Relaxed point defects in ZnGeCs2S4 (C2)

Each is one defect in a periodic cell, named by the atoms that it adds and removes. Nearby atoms may have rearranged, and its site needn't be the most stable one. Unless it was free, the lattice is the bulk crystal's, which may come from another functional.

One interstitial Ge atom (Cs12Ge7S24Zn6, charge +1, atomic moments summing to 0.5 μB), loosely relaxed in r2SCAN:
49
Lattice="0 -12.3004 0 0.9467 -6.1502 -10.9482 11.2093 -6.1502 0.0243" pbc="T T T"
Cs 1.042 -14.106 -10.926
Zn 12.094 -12.329 -10.893
Cs 8.43 -14.091 -10.435
S 6.7 -17.227 -10.1
S 3.062 -11.058 -9.998
S 10.393 -10.977 -9.941
S 8.921 -19.66 -8.961
S 5.197 -13.573 -8.967
S 1.291 -7.376 -8.934
Ge 7.241 -18.375 -8.279
Cs 3.475 -16.687 -8.295
Cs 7.162 -10.446 -8.327
Ge 3.577 -12.258 -8.196
Cs 11.014 -16.669 -8.144
Ge 10.936 -12.149 -8.135
S 5.517 -7.282 -7.565
S 1.872 -13.464 -7.441
S 9.223 -13.292 -7.257
S 7.801 -17.138 -6.508
S 4.175 -11.091 -6.399
S 11.627 -10.962 -6.367
Cs 10.015 -20.077 -5.639
Zn 6.032 -18.38 -5.632
Zn 2.39 -12.307 -5.456
Cs 2.442 -7.919 -5.548
Cs 6.062 -14.097 -5.445
Zn 9.957 -12.194 -5.365
S 0.696 -10.992 -4.474
S 4.391 -4.922 -4.473
S 8.035 -10.976 -4.298
S 6.408 -7.58 -3.852
S 2.821 -13.55 -3.506
S 10.353 -13.54 -3.528
Cs 8.645 -16.737 -2.849
Ge 4.904 -6.255 -2.77
Ge 1.195 -12.25 -2.704
Cs 4.728 -10.664 -2.682
Ge 8.093 -9.094 -2.748
Cs 1.239 -4.38 -2.701
Ge 8.718 -12.389 -2.629
S 3.202 -7.435 -2.008
S 7.022 -13.603 -1.945
S 10.714 -7.329 -1.946
S 5.638 -5.176 -0.992
S 9.39 -11.221 -0.867
S 1.751 -11.111 -0.875
Cs 3.753 -14.124 -0.063
Zn 7.501 -12.373 0.006
Zn 3.767 -6.29 -0.021

S in place of one Cs atom (Cs11Ge6S25Zn6, charge +1), relaxed in r2SCAN:
48
Lattice="0 -12.3004 0 0.9467 -6.1502 -10.9482 11.2093 -6.1502 0.0243" pbc="T T T"
Zn 1.035 -18.424 -10.895
Cs 8.793 -14.15 -10.887
S 2.821 -10.987 -10.213
S 10.499 -10.93 -9.988
S 6.888 -17.13 -9.835
S 4.713 -13.638 -8.972
S 1.433 -7.308 -8.936
S 9.466 -19.297 -8.844
Ge 3.285 -12.072 -8.396
S 10.996 -18.025 -8.259
Cs 7.189 -10.732 -8.323
Ge 10.984 -12.164 -8.19
Cs 3.569 -16.921 -8.105
Ge 7.485 -18.204 -8.012
S 1.282 -13.129 -7.566
S 9.292 -13.42 -7.482
S 6.047 -7.462 -7.437
S 3.891 -11.003 -6.573
S 11.492 -10.947 -6.386
S 7.976 -17.14 -6.191
Zn 9.727 -12.269 -5.511
Zn 2.173 -12.082 -5.458
Cs 1.989 -7.988 -5.527
Cs 6.083 -14.089 -5.43
Zn 6.228 -6.249 -5.385
Cs 9.705 -20.252 -5.199
S 4.414 -5.017 -4.554
S 7.931 -11.091 -4.534
S 0.472 -10.992 -4.379
S 2.8 -13.474 -3.697
S 10.188 -13.564 -3.597
S 6.635 -7.429 -3.407
Cs 1.218 -4.393 -2.901
Ge 8.612 -12.251 -2.762
Cs 4.892 -10.504 -2.767
Ge 1.202 -12.254 -2.698
Ge 4.915 -6.197 -2.728
Cs 8.588 -16.688 -2.553
S 3.184 -7.424 -2.065
S 6.981 -13.448 -1.786
S 10.82 -7.399 -1.848
S 9.359 -11.022 -1.066
S 1.911 -11.126 -0.914
S 5.426 -5.049 -0.884
Cs 0.134 -7.963 -0.268
Cs 3.76 -14.104 -0.056
Zn 3.598 -6.273 -0.072
Zn 7.629 -12.091 -0.011

S in place of one Cs atom (Cs11Ge6S25Zn6, charge -1), relaxed in r2SCAN:
48
Lattice="0 -12.3004 0 0.9467 -6.1502 -10.9482 11.2093 -6.1502 0.0243" pbc="T T T"
S 6.504 -17.14 -10.091
S 10.37 -11.269 -9.994
S 3.075 -10.975 -9.889
S 8.643 -19.685 -9.168
S 5.469 -13.347 -8.987
S 1.421 -7.553 -9.046
Cs 3.185 -16.576 -8.64
Cs 10.897 -16.854 -8.493
S 11.893 -20.079 -8.298
Ge 7.075 -18.371 -8.318
Ge 10.969 -12.451 -8.216
Ge 3.812 -12.131 -8.182
Cs 7.417 -10.472 -8.132
S 5.403 -7.284 -7.491
S 9.314 -13.701 -7.421
S 2.354 -13.616 -7.218
S 7.777 -17.22 -6.55
S 11.566 -11.235 -6.451
S 4.286 -11.027 -6.304
Cs 9.73 -20.19 -5.503
Zn 6.021 -18.412 -5.542
Cs 6.13 -14.187 -5.52
Zn 9.794 -12.43 -5.495
Cs 2.361 -7.91 -5.506
Zn 2.499 -12.191 -5.347
S 8.038 -11.074 -4.659
S 0.621 -11.103 -4.567
S 4.275 -4.875 -4.553
S 6.638 -7.233 -3.558
S 2.889 -13.542 -3.47
S 10.279 -13.454 -3.459
Ge 1.159 -12.337 -2.77
Ge 8.566 -12.199 -2.812
Ge 4.952 -6.012 -2.77
Cs 4.926 -10.447 -2.731
Cs 1.12 -4.522 -2.558
Cs 8.888 -16.471 -2.355
S 6.858 -13.44 -2.107
S 10.696 -7.47 -2.042
S 3.349 -7.315 -1.936
S 8.983 -10.894 -1.068
S 1.642 -11.123 -0.995
S 5.53 -4.783 -1.004
Zn 7.319 -12.262 -0.123
Cs 7.37 -7.881 -0.054
Cs 3.78 -14.042 -0.021
Zn 11.176 -6.343 -0.025
Zn 3.826 -6.092 -0.009

S in place of one Cs atom (Cs11Ge6S25Zn6, charge -3), relaxed in r2SCAN:
48
Lattice="0 -12.3004 0 0.9467 -6.1502 -10.9482 11.2093 -6.1502 0.0243" pbc="T T T"
Zn 0.976 -18.313 -10.923
Zn 4.773 -12.375 -10.881
Cs 8.817 -14.251 -10.753
Cs 12.025 -19.936 -10.339
S 6.614 -17.285 -10.047
S 10.357 -10.901 -9.942
S 3.101 -11.137 -9.825
S 8.649 -19.896 -9.096
S 1.297 -7.31 -8.999
S 5.394 -13.546 -8.946
Ge 7.139 -18.503 -8.252
Cs 3.597 -16.831 -8.22
Ge 10.922 -12.147 -8.189
Cs 7.131 -10.574 -8.212
Ge 3.676 -12.371 -8.06
S 11.417 -17.069 -7.468
S 5.452 -7.463 -7.477
S 9.194 -13.309 -7.408
S 2.338 -13.898 -7.181
S 7.646 -17.309 -6.46
S 11.58 -11.004 -6.377
S 4.24 -11.163 -6.28
Cs 10.034 -20.046 -5.896
Cs 2.048 -8.282 -5.842
Zn 9.792 -12.234 -5.451
Zn 5.957 -6.3 -5.489
S 11.642 -17.257 -5.385
Cs 5.891 -14.192 -5.391
Zn 2.345 -12.386 -5.345
S 4.215 -5.023 -4.537
S 8.074 -10.972 -4.447
S 10.31 -13.504 -3.534
S 6.517 -7.418 -3.494
S 2.866 -13.378 -3.324
Cs 8.823 -16.794 -2.944
Cs 1.1 -4.271 -2.799
Ge 8.628 -12.288 -2.744
Ge 1.126 -11.87 -2.679
Ge 4.851 -6.154 -2.724
Cs 4.813 -10.507 -2.629
S 6.945 -13.57 -2.051
S 3.174 -7.349 -1.906
S 10.74 -7.292 -1.812
S 5.523 -4.928 -0.995
S 9.185 -11.181 -0.905
S 1.885 -10.957 -0.576
Cs 3.514 -14.084 0.003
Zn 7.391 -12.425 -0.039

S in place of one Cs atom (Cs11Ge6S25Zn6, charge -2, atomic moments summing to 0.6 μB), relaxed in r2SCAN:
48
Lattice="0 -12.3004 0 0.9467 -6.1502 -10.9482 11.2093 -6.1502 0.0243" pbc="T T T"
Cs 8.219 -14.043 -10.912
S 6.509 -17.139 -10.105
S 3.172 -10.717 -10.145
S 10.304 -11.296 -9.963
S 8.651 -19.688 -9.187
S 1.433 -7.529 -9.052
S 5.318 -13.306 -8.994
Cs 3.204 -16.541 -8.688
Cs 11.078 -16.937 -8.598
Ge 7.099 -18.36 -8.332
Ge 10.968 -12.467 -8.201
Ge 3.514 -12.126 -8.222
S 11.892 -20.205 -8.141
Cs 7.258 -10.477 -8.138
S 5.419 -7.257 -7.5
S 9.34 -13.759 -7.404
S 2.297 -13.914 -6.902
S 7.808 -17.201 -6.579
S 11.591 -11.283 -6.428
S 4.198 -10.976 -6.284
Cs 6.022 -14.131 -5.612
Cs 9.758 -20.223 -5.487
Zn 6.064 -18.4 -5.548
Zn 9.821 -12.479 -5.49
Cs 2.41 -7.924 -5.51
Zn 2.498 -12.201 -5.331
S 8.054 -11.11 -4.692
S 0.583 -11.121 -4.56
S 4.336 -4.868 -4.533
S 6.697 -7.25 -3.585
S 2.933 -13.459 -3.364
S 10.308 -13.449 -3.425
Ge 1.138 -12.314 -2.751
Ge 8.572 -12.208 -2.827
Cs 4.957 -10.431 -2.788
Ge 5.026 -6.023 -2.761
Cs 1.174 -4.498 -2.585
Cs 8.91 -16.497 -2.373
S 6.866 -13.448 -2.127
S 10.698 -7.483 -2.027
S 3.422 -7.312 -1.94
S 8.957 -10.873 -1.099
S 1.55 -11.057 -0.989
S 5.647 -4.802 -1.015
Zn 7.318 -12.264 -0.139
Cs 3.846 -13.993 -0.043
Zn 11.13 -6.333 -0.016
Zn 3.825 -6.001 -0.004

S in place of one Cs atom (Cs11Ge6S25Zn6, charge -4, atomic moments summing to 0.6 μB), relaxed in r2SCAN:
48
Lattice="0 -12.3004 0 0.9467 -6.1502 -10.9482 11.2093 -6.1502 0.0243" pbc="T T T"
Zn 12.139 -24.512 -10.912
Cs 4.574 -20.19 -10.896
Zn 4.772 -12.383 -10.857
Cs 8.732 -14.289 -10.779
Cs 12.007 -19.964 -10.349
S 6.575 -17.193 -10.309
S 10.322 -10.952 -9.964
S 3.116 -11.138 -9.787
S 8.647 -19.938 -9.223
S 1.298 -7.333 -9.002
S 5.412 -13.551 -8.931
Cs 3.676 -16.849 -8.266
Ge 7.212 -18.346 -8.241
Ge 10.913 -12.174 -8.206
Cs 7.136 -10.527 -8.193
Ge 3.691 -12.389 -8.037
S 11.508 -17.029 -7.46
S 9.18 -13.321 -7.419
S 5.477 -7.436 -7.418
S 2.345 -13.922 -7.176
S 11.582 -11.005 -6.416
S 4.273 -11.212 -6.245
S 7.677 -17.201 -6.129
Cs 9.985 -19.968 -5.978
Cs 2.153 -8.249 -5.839
Zn 9.8 -12.238 -5.473
Zn 5.978 -6.277 -5.464
Cs 5.905 -14.26 -5.379
S 0.484 -11.091 -5.401
Zn 2.364 -12.417 -5.327
S 8.134 -10.932 -4.452
S 4.12 -5.073 -4.514
S 10.344 -13.502 -3.564
S 6.449 -7.457 -3.439
S 2.833 -13.423 -3.301
Cs 8.808 -16.769 -2.862
Ge 8.665 -12.282 -2.76
Cs 1.066 -4.274 -2.784
Ge 1.087 -11.908 -2.682
Cs 4.766 -10.512 -2.692
Ge 4.794 -6.174 -2.71
S 6.97 -13.56 -2.126
S 3.122 -7.359 -1.857
S 10.694 -7.331 -1.829
S 5.488 -4.928 -0.993
S 9.237 -11.201 -0.92
S 1.818 -10.974 -0.589
Zn 7.348 -12.394 -0.072

S in place of one Zn atom (Cs12Ge6S25Zn5, charge +2), relaxed in r2SCAN:
48
Lattice="0 -12.3004 0 0.9467 -6.1502 -10.9482 11.2093 -6.1502 0.0243" pbc="T T T"
Cs 8.069 -14.285 -10.892
Zn 4.71 -12.291 -10.899
S 10.609 -11.78 -10.321
S 6.524 -17.319 -10.06
S 2.952 -10.992 -9.999
S 8.863 -19.684 -9.051
S 5.129 -13.468 -8.91
S 1.783 -7.206 -8.702
Ge 7.168 -18.45 -8.253
Cs 10.983 -16.67 -8.269
Ge 3.484 -12.166 -8.18
Ge 11.11 -12.372 -8.084
Cs 7.242 -10.541 -8.108
Cs 3.639 -16.539 -7.925
S 9.433 -13.576 -7.402
S 1.761 -13.371 -7.42
S 5.547 -7.397 -7.393
S 11.422 -10.818 -6.611
S 7.776 -17.183 -6.525
S 4.058 -10.98 -6.38
Cs 9.731 -20.133 -5.613
Cs 6.087 -14.017 -5.476
Zn 2.321 -12.227 -5.461
Zn 9.836 -12.227 -5.471
Zn 6.103 -6.183 -5.453
Cs 2.47 -7.808 -5.326
S 8.106 -10.961 -4.562
S 4.427 -4.867 -4.396
S 0.751 -10.793 -4.322
S 2.698 -13.583 -3.529
S 10.385 -13.363 -3.507
S 6.641 -7.391 -3.508
Cs 8.509 -16.495 -3.008
Ge 1.051 -12.341 -2.848
Ge 8.667 -12.143 -2.757
Cs 4.914 -10.532 -2.842
Ge 5.009 -6.143 -2.665
Cs 1.181 -4.384 -2.665
S 10.349 -7.148 -2.229
S 7.007 -13.431 -2.033
S 3.308 -7.379 -1.889
S 9.197 -10.97 -0.936
S 5.637 -5.016 -0.848
S 1.526 -11.786 -0.602
Cs 4.078 -14.28 -0.018
Cs 11.197 -13.984 0.025
Zn 7.447 -12.281 -0.032
S 11.184 -6.876 0

S in place of one Zn atom (Cs12Ge6S25Zn5, charge +1, atomic moments summing to 0.7 μB), loosely relaxed in r2SCAN:
48
Lattice="0 -12.3004 0 0.9467 -6.1502 -10.9482 11.2093 -6.1502 0.0243" pbc="T T T"
Cs 4.745 -20.305 -10.928
Zn 4.761 -12.349 -10.896
S 6.581 -17.261 -10.023
S 3.044 -11.033 -9.947
S 11.04 -23.142 -9.707
S 8.868 -19.7 -9.043
S 5.24 -13.543 -8.932
S 1.637 -7.556 -8.628
Ge 7.211 -18.432 -8.234
Cs 10.946 -16.706 -8.185
Ge 3.57 -12.279 -8.181
Cs 7.168 -10.533 -8.168
Cs 3.562 -16.678 -8.072
Ge 11.27 -12.411 -7.918
S 9.344 -13.384 -7.507
S 1.883 -13.531 -7.442
S 5.571 -7.389 -7.421
S 7.796 -17.208 -6.472
S 4.146 -11.096 -6.379
S 11.672 -11.111 -6.199
Cs 9.678 -20.316 -5.676
Cs 6.093 -14.112 -5.469
Zn 2.375 -12.327 -5.497
Zn 6.085 -6.186 -5.465
Zn 9.785 -12.331 -5.426
Cs 2.513 -8.004 -5.285
S 0.511 -11.082 -4.711
S 8.031 -11.081 -4.541
S 4.376 -4.904 -4.452
S 10.275 -13.536 -3.484
S 6.586 -7.4 -3.516
S 2.806 -13.389 -3.417
Ge 0.877 -12.419 -3.011
Cs 8.588 -16.678 -2.868
Cs 4.987 -10.534 -2.776
Ge 8.595 -12.275 -2.743
Ge 4.955 -6.137 -2.693
Cs 1.209 -4.4 -2.736
S 10.496 -7.562 -2.34
S 6.912 -13.529 -2.001
S 3.283 -7.391 -1.895
S 1.107 -10.875 -1.191
S 9.126 -11.038 -0.973
S 5.578 -4.963 -0.902
S 11.164 -18.226 0.014
Zn 7.397 -12.345 -0.034
Cs 7.42 -8.009 -0.006
Cs 0.01 -7.583 -0.006

S in place of one Ge atom (Cs12Ge5S25Zn6, charge +2), relaxed in r2SCAN:
48
Lattice="0 -12.3004 0 0.9467 -6.1502 -10.9482 11.2093 -6.1502 0.0243" pbc="T T T"
Zn 4.778 -12.262 -10.874
S 6.712 -17.203 -10.089
S 3.043 -10.954 -9.898
S 10.363 -11.302 -9.721
S 8.871 -19.689 -8.975
S 5.278 -13.418 -8.89
S 1.26 -7.445 -8.926
Ge 7.205 -18.378 -8.267
Cs 3.682 -16.567 -8.336
Cs 10.982 -16.896 -8.189
S 10.987 -12.43 -8.187
Ge 3.554 -12.225 -8.138
Cs 7.081 -10.415 -8.072
S 9.487 -13.579 -7.488
S 5.481 -7.271 -7.517
S 1.885 -13.533 -7.431
S 11.614 -11.302 -6.654
S 7.723 -17.114 -6.504
S 4.05 -11.057 -6.312
Zn 5.982 -18.416 -5.533
Cs 9.664 -20.129 -5.412
Zn 9.835 -12.404 -5.406
Zn 2.279 -12.344 -5.444
Cs 5.807 -14.091 -5.332
Cs 2.469 -8.014 -5.308
S 8.16 -11.093 -4.582
S 0.544 -11.049 -4.506
S 4.232 -4.921 -4.495
S 6.52 -7.365 -3.609
S 2.744 -13.521 -3.451
S 10.441 -13.483 -3.499
Cs 8.56 -16.624 -2.98
Ge 1.089 -12.245 -2.723
Ge 8.725 -12.246 -2.734
Cs 4.905 -10.555 -2.728
Ge 4.907 -6.105 -2.729
Cs 1.251 -4.325 -2.476
S 7.063 -13.513 -2.007
S 10.582 -7.33 -1.938
S 3.295 -7.365 -1.848
S 9.269 -11.051 -0.951
S 5.58 -4.918 -0.963
S 1.661 -11.098 -0.873
Cs 4.004 -14.085 -0.125
Cs 7.344 -8.013 -0.145
Zn 7.531 -12.343 -0.012
Cs 0.153 -7.829 -0.045
Zn 11.19 -6.256 -0.028

S in place of one Ge atom (Cs12Ge5S25Zn6, charge +1, atomic moments summing to 0.6 μB), relaxed in r2SCAN:
48
Lattice="0 -12.3004 0 0.9467 -6.1502 -10.9482 11.2093 -6.1502 0.0243" pbc="T T T"
Zn 4.752 -12.297 -10.902
S 6.689 -17.203 -10.05
S 10.375 -11.184 -9.883
S 3.015 -10.992 -9.948
S 8.878 -19.676 -8.969
S 1.351 -7.429 -8.973
S 5.243 -13.454 -8.915
Cs 3.582 -16.631 -8.305
Ge 7.216 -18.381 -8.236
Cs 10.982 -16.805 -8.192
S 10.985 -12.354 -8.188
Ge 3.541 -12.227 -8.169
Cs 7.176 -10.482 -8.102
S 5.515 -7.306 -7.491
S 9.406 -13.578 -7.433
S 1.875 -13.519 -7.439
S 7.747 -17.151 -6.455
S 11.603 -11.194 -6.493
S 4.073 -11.056 -6.353
Zn 2.31 -12.337 -5.455
Zn 6.007 -6.151 -5.503
Cs 9.737 -20.178 -5.442
Cs 5.905 -14.086 -5.379
Zn 9.842 -12.389 -5.424
Cs 2.405 -7.971 -5.383
S 0.567 -11.054 -4.52
S 8.13 -11.09 -4.54
S 4.267 -4.919 -4.5
S 6.537 -7.375 -3.562
S 2.788 -13.519 -3.474
S 10.393 -13.509 -3.477
Cs 8.594 -16.655 -2.879
Ge 1.117 -12.257 -2.736
Ge 8.699 -12.258 -2.722
Cs 4.905 -10.539 -2.729
Ge 4.907 -6.108 -2.727
Cs 1.213 -4.355 -2.58
S 7.017 -13.508 -1.987
S 10.631 -7.352 -1.955
S 3.273 -7.37 -1.895
S 5.548 -4.919 -0.955
S 1.691 -11.094 -0.915
S 9.248 -11.055 -0.938
Cs 3.91 -14.084 -0.081
Cs 7.412 -7.97 -0.071
Zn 7.503 -12.335 -0.003
Cs 0.076 -7.881 -0.014
Zn 11.182 -6.233 -0.008

Cs in place of one S atom (Cs13Ge6S23Zn6, charge +1), loosely relaxed in r2SCAN:
48
Lattice="0 -12.3004 0 0.9467 -6.1502 -10.9482 11.2093 -6.1502 0.0243" pbc="T T T"
Cs 12.103 -20.295 -10.913
Cs 4.646 -20.215 -10.911
Zn 4.711 -12.393 -10.903
Zn 12.104 -12.394 -10.848
S 6.701 -17.29 -10.186
S 10.392 -11.1 -9.957
S 3.052 -11.079 -9.802
S 8.944 -19.641 -9.025
S 5.28 -13.58 -8.964
S 1.447 -7.395 -8.939
Cs 3.659 -16.749 -8.601
Ge 7.219 -18.417 -8.332
Cs 7.275 -10.562 -8.293
Cs 10.984 -16.67 -8.203
Ge 3.631 -12.365 -8.113
Ge 11.001 -12.199 -7.995
S 9.196 -13.684 -7.567
S 5.574 -7.405 -7.549
S 1.893 -13.6 -7.449
S 7.618 -17.132 -6.559
S 4.183 -11.249 -6.276
Zn 9.611 -12.66 -5.641
Cs 2.456 -8.172 -5.553
Zn 5.918 -6.148 -5.589
Cs 6.072 -14.165 -5.472
Zn 2.324 -12.411 -5.436
Cs 1.024 -3.814 -5.439
Cs 9.341 -19.847 -5.332
S 8.314 -10.956 -4.687
S 4.113 -4.986 -4.607
S 0.546 -11.168 -4.546
S 10.652 -13.213 -3.643
S 6.422 -7.325 -3.594
S 2.762 -13.637 -3.47
Ge 8.88 -12.094 -2.841
Ge 4.753 -6.112 -2.776
Ge 1.091 -12.345 -2.728
Cs 4.926 -10.595 -2.74
Cs 8.672 -16.668 -2.507
S 7.242 -13.446 -2.171
S 3.181 -7.418 -1.91
S 10.623 -7.422 -1.938
Cs 1.3 -4.309 -1.934
S 1.686 -11.123 -0.983
S 9.27 -10.963 -0.971
S 5.348 -4.856 -1.041
Zn 7.571 -12.361 -0.108
Cs 7.472 -7.888 -0.014

Cs in place of one S atom (Cs13Ge6S23Zn6, charge +3), relaxed in r2SCAN:
48
Lattice="0 -12.3004 0 0.9467 -6.1502 -10.9482 11.2093 -6.1502 0.0243" pbc="T T T"
Zn 1.034 -18.387 -10.906
Zn 4.789 -12.296 -10.858
S 6.829 -17.2 -10.173
S 3.127 -10.973 -9.782
S 10.345 -11.043 -9.835
S 8.925 -19.654 -8.946
S 5.405 -13.431 -8.892
S 1.501 -7.255 -8.77
Cs 3.853 -16.528 -8.716
Ge 10.728 -12.674 -8.535
Ge 7.223 -18.353 -8.307
Cs 11.049 -16.852 -8.157
Ge 3.675 -12.293 -8.1
Cs 7.072 -10.381 -8.124
S 5.458 -7.238 -7.631
S 9.185 -13.736 -7.489
S 1.951 -13.597 -7.496
S 7.604 -17.077 -6.516
S 4.128 -11.229 -6.209
Cs 1.013 -4.032 -5.769
Zn 5.85 -18.398 -5.62
Zn 9.474 -12.812 -5.458
Zn 2.26 -12.427 -5.456
Cs 9.342 -19.886 -5.27
Cs 5.776 -14.231 -5.295
Cs 2.562 -8.246 -5.29
S 8.321 -11.036 -4.65
S 4.038 -4.999 -4.57
S 0.497 -11.171 -4.538
S 6.35 -7.38 -3.698
S 10.6 -13.381 -3.599
S 2.619 -13.712 -3.511
Cs 8.598 -16.638 -2.795
Ge 8.88 -12.155 -2.76
Cs 4.972 -10.64 -2.765
Ge 4.76 -6.131 -2.772
Ge 1.052 -12.336 -2.73
S 7.234 -13.467 -2.076
Cs 1.33 -4.282 -2.004
S 3.23 -7.416 -1.805
S 10.577 -7.311 -1.77
S 5.452 -4.871 -1.08
S 1.775 -11.098 -1.006
S 9.358 -11.008 -0.944
Cs 7.277 -7.966 -0.276
Cs 4.045 -14.039 -0.164
Cs 0.106 -7.886 -0.064
Zn 7.643 -12.364 -0.028

Cs in place of one S atom (Cs13Ge6S23Zn6, charge -1), loosely relaxed in r2SCAN:
48
Lattice="0 -12.3004 0 0.9467 -6.1502 -10.9482 11.2093 -6.1502 0.0243" pbc="T T T"
Zn 8.525 -18.468 -10.913
Cs 1.137 -14.437 -10.924
Zn 4.761 -12.372 -10.909
S 2.918 -17.818 -10.592
S 2.864 -11.173 -10.203
S 10.203 -11.055 -10.065
S 6.756 -17.189 -10.024
S 8.938 -19.642 -8.926
S 5.208 -13.385 -8.873
Cs 2.653 -8.234 -8.64
Ge 10.918 -12.58 -8.405
Ge 3.421 -12.197 -8.28
Ge 7.22 -18.404 -8.231
Cs 10.621 -16.626 -8.165
Cs 7.348 -10.526 -8.214
Cs 3.717 -16.422 -7.757
S 1.758 -13.456 -7.564
S 5.639 -7.469 -7.48
S 8.981 -13.479 -7.419
S 3.905 -10.859 -6.576
S 11.613 -11.306 -6.547
S 7.598 -17.172 -6.415
Zn 9.807 -12.372 -5.564
Zn 2.126 -12.182 -5.577
Cs 9.884 -20.226 -5.472
Zn 5.99 -6.299 -5.48
Cs 6.009 -13.837 -5.427
S 11.449 -17.194 -4.964
Cs 2.07 -8.071 -4.929
S 8.166 -10.97 -4.468
S 4.226 -5.092 -4.452
S 2.781 -13.279 -3.661
S 6.553 -7.508 -3.554
S 10.34 -13.496 -3.497
Cs 8.596 -16.663 -2.901
Cs 1.073 -4.131 -2.899
Ge 1.175 -11.698 -2.777
Ge 8.741 -12.193 -2.719
Ge 4.913 -6.271 -2.708
Cs 4.872 -10.602 -2.556
S 7.073 -13.466 -1.968
S 10.694 -7.091 -2.049
S 3.307 -7.539 -1.822
S 5.563 -5.039 -0.978
S 9.341 -11.077 -0.892
Cs 4.114 -14.132 -0.575
Zn 11.071 -18.231 -0.095
Cs 7.635 -7.909 -0.123

Cs in place of one S atom (Cs13Ge6S23Zn6, charge +2, atomic moments summing to 0.6 μB), loosely relaxed in r2SCAN:
48
Lattice="0 -12.3004 0 0.9467 -6.1502 -10.9482 11.2093 -6.1502 0.0243" pbc="T T T"
Zn 4.748 -12.363 -10.886
Zn 12.151 -12.354 -10.895
S 6.754 -17.247 -10.174
S 10.362 -11.094 -9.969
S 3.082 -11.047 -9.8
S 8.945 -19.634 -8.98
S 5.337 -13.524 -8.931
S 1.483 -7.352 -8.911
Cs 3.75 -16.665 -8.654
Ge 7.23 -18.376 -8.31
Cs 11.026 -16.751 -8.175
Ge 10.9 -12.366 -8.228
Cs 7.179 -10.492 -8.231
Ge 3.648 -12.345 -8.112
S 5.542 -7.332 -7.573
S 9.211 -13.686 -7.523
S 1.921 -13.613 -7.467
S 7.61 -17.085 -6.534
S 4.159 -11.242 -6.257
Zn 5.894 -6.117 -5.595
Cs 1.015 -3.937 -5.586
Zn 9.483 -12.758 -5.526
Cs 5.875 -14.208 -5.354
Zn 2.303 -12.425 -5.446
Cs 2.53 -8.21 -5.436
Cs 9.345 -19.852 -5.319
S 8.289 -10.99 -4.659
S 4.077 -4.995 -4.584
S 0.537 -11.165 -4.548
S 10.627 -13.26 -3.619
S 6.409 -7.33 -3.628
S 2.7 -13.684 -3.493
Ge 8.878 -12.097 -2.787
Ge 4.762 -6.116 -2.766
Cs 8.636 -16.658 -2.663
Ge 1.074 -12.349 -2.74
Cs 4.95 -10.597 -2.742
S 7.248 -13.447 -2.112
Cs 1.321 -4.286 -1.967
S 3.203 -7.416 -1.872
S 10.592 -7.384 -1.894
S 1.722 -11.132 -0.996
S 5.39 -4.856 -1.048
S 9.31 -10.958 -0.944
Cs 3.872 -14.051 -0.054
Zn 7.608 -12.349 -0.061
Cs 7.386 -7.916 -0.097
Cs 11.211 -14.107 -0.009

Zn in place of one S atom (Cs12Ge6S23Zn7, charge +2), relaxed in r2SCAN:
48
Lattice="0 -12.3004 0 0.9467 -6.1502 -10.9482 11.2093 -6.1502 0.0243" pbc="T T T"
Cs 4.733 -20.217 -10.922
Zn 1.029 -18.385 -10.896
Zn 8.643 -18.625 -10.82
S 10.401 -23.182 -10.248
S 2.796 -11.243 -9.984
S 6.926 -17.318 -9.918
S 5.119 -13.663 -9.017
S 9.147 -19.742 -8.79
S 1.504 -6.93 -8.748
Cs 7.116 -10.517 -8.457
Ge 3.457 -12.449 -8.286
Ge 11.041 -11.689 -8.264
Cs 3.955 -16.818 -8.226
Ge 7.416 -18.504 -8.1
Cs 10.955 -16.567 -8.113
Zn 11.698 -21.774 -7.615
S 9.396 -13.029 -7.559
S 1.631 -13.721 -7.39
S 5.73 -7.48 -7.394
S 3.923 -11.332 -6.46
S 7.795 -17.202 -6.332
Zn 2.24 -12.493 -5.376
Zn 9.416 -12.523 -5.422
Cs 2.436 -8.152 -5.444
Zn 6.048 -6.22 -5.439
Cs 5.883 -14.182 -5.246
Cs 9.507 -7.847 -5.077
S 4.199 -5.04 -4.587
S 0.535 -11.207 -4.466
S 7.992 -11.067 -4.415
S 10.378 -13.438 -3.609
S 2.843 -13.62 -3.454
S 6.51 -7.388 -3.449
Ge 4.796 -6.163 -2.755
Cs 8.616 -16.709 -2.733
Ge 1.201 -12.332 -2.654
Ge 8.705 -12.253 -2.647
Cs 4.987 -10.587 -2.527
Cs 1.252 -4.391 -2.549
S 3.17 -7.471 -1.995
S 7.137 -13.606 -1.855
S 10.799 -7.445 -1.764
S 5.311 -4.927 -0.978
S 1.87 -11.091 -0.941
S 9.349 -11.109 -0.875
Cs 0.11 -7.986 -0.324
Cs 7.579 -7.907 -0.037
Zn 3.659 -6.295 -0.036
